Relaxed crystal structures

Cu6ScO8 (Fm-3m), relaxed in r2SCAN+U:
{"group": "Fm-3m", "cell": {"a": 9.12}, "sites": [["Cu", "24d", 0, 0.25, 0.25], ["Sc", "4a", 0, 0, 0], ["O", "32f", 0.1403, 0.1403, 0.1403]]}

KCu5V3O13 (P-1), relaxed in r2SCAN+U:
{"group": "P-1", "cell": {"a": 6.068, "b": 8.233, "c": 10.714, "alpha": 97.92, "beta": 92.24, "gamma": 90.38}, "sites": [["K", "2i", 0.2467, 0.0188, 0.4013], ["Cu", "2i", 0.0004, 0.6033, 0.7711], ["Cu", "2i", 0.2335, 0.1108, 0.1074], ["Cu", "2i", 0.257, 0.3077, 0.6439], ["Cu", "2i", 0.2687, 0.3562, 0.9387], ["Cu", "2i", 0.4928, 0.3942, 0.2333], ["V", "2i", 0.2425, 0.6256, 0.4942], ["V", "2i", 0.2562, 0.683, 0.1198], ["V", "2i", 0.256, 0.9732, 0.7866], ["O", "2i", 0.0082, 0.7307, 0.4689], ["O", "2i", 0.0187, 0.6272, 0.1879], ["O", "2i", 0.0248, 0.8469, 0.777], ["O", "2i", 0.2405, 0.3441, 0.1177], ["O", "2i", 0.2416, 0.884, 0.1188], ["O", "2i", 0.2467, 0.5499, 0.6549], ["O", "2i", 0.2507, 0.0772, 0.662], ["O", "2i", 0.2559, 0.464, 0.3821], ["O", "2i", 0.2673, 0.1153, 0.9221], ["O", "2i", 0.2673, 0.593, 0.9659], ["O", "2i", 0.4574, 0.7477, 0.4803], ["O", "2i", 0.4805, 0.8472, 0.7767], ["O", "2i", 0.4927, 0.3648, 0.7986]]}

Ba8Gd4Cu12O27 (C2/m), relaxed in r2SCAN+U:
{"group": "C2/m", "cell": {"a": 15.405, "b": 7.811, "c": 12.371, "beta": 108.14}, "sites": [["Ba", "4i", 0.0775, 0, 0.316], ["Ba", "4i", 0.1707, 0, 0.6832], ["Ba", "4i", 0.3234, 0, 0.3082], ["Ba", "4i", 0.4179, 0, 0.6905], ["Gd", "2a", 0, 0, 0], ["Gd", "2b", 0, 0.5, 0], ["Gd", "4i", 0.2494, 0, 0.9975], ["Cu", "4f", 0.25, 0.25, 0.5], ["Cu", "4h", 0, 0.2399, 0.5], ["Cu", "8j", 0.0888, 0.2509, 0.8552], ["Cu", "8j", 0.1609, 0.2495, 0.1437], ["O", "2c", 0, 0, 0.5], ["O", "4i", 0.0926, 0, 0.8722], ["O", "4i", 0.1559, 0, 0.1223], ["O", "4i", 0.2531, 0, 0.511], ["O", "4i", 0.3435, 0, 0.8731], ["O", "4i", 0.4047, 0, 0.1208], ["O", "8j", 0.0312, 0.25, 0.124], ["O", "8j", 0.0382, 0.2709, 0.6526], ["O", "8j", 0.2103, 0.2434, 0.3429], ["O", "8j", 0.2192, 0.2496, 0.8758]]}

PbCu6O2(SeO3)2Cl5 (C2/m), relaxed in r2SCAN+U:
{"group": "C2/m", "cell": {"a": 18.555, "b": 6.146, "c": 15.381, "beta": 118.66}, "sites": [["Pb", "4i", 0.2044, 0, 0.3594], ["Cu", "2a", 0, 0, 0], ["Cu", "2d", 0, 0.5, 0.5], ["Cu", "4i", 0.0679, 0, 0.465], ["Cu", "4i", 0.3537, 0, 0.1694], ["Cu", "4i", 0.4412, 0, 0.047], ["Cu", "8j", 0.015, 0.2458, 0.2574], ["Se", "4i", 0.1269, 0, 0.7076], ["Se", "4i", 0.3569, 0, 0.8009], ["Cl", "4i", 0.0607, 0, 0.9149], ["Cl", "4i", 0.2095, 0, 0.558], ["Cl", "4i", 0.2403, 0, 0.1858], ["Cl", "4i", 0.3058, 0, 0.9977], ["Cl", "4i", 0.414, 0, 0.5534], ["O", "4i", 0.0532, 0, 0.5834], ["O", "4i", 0.069, 0, 0.3416], ["O", "4i", 0.4398, 0, 0.9182], ["O", "4i", 0.462, 0, 0.1806], ["O", "8j", 0.092, 0.217, 0.7441], ["O", "8j", 0.1183, 0.2862, 0.2503]]}
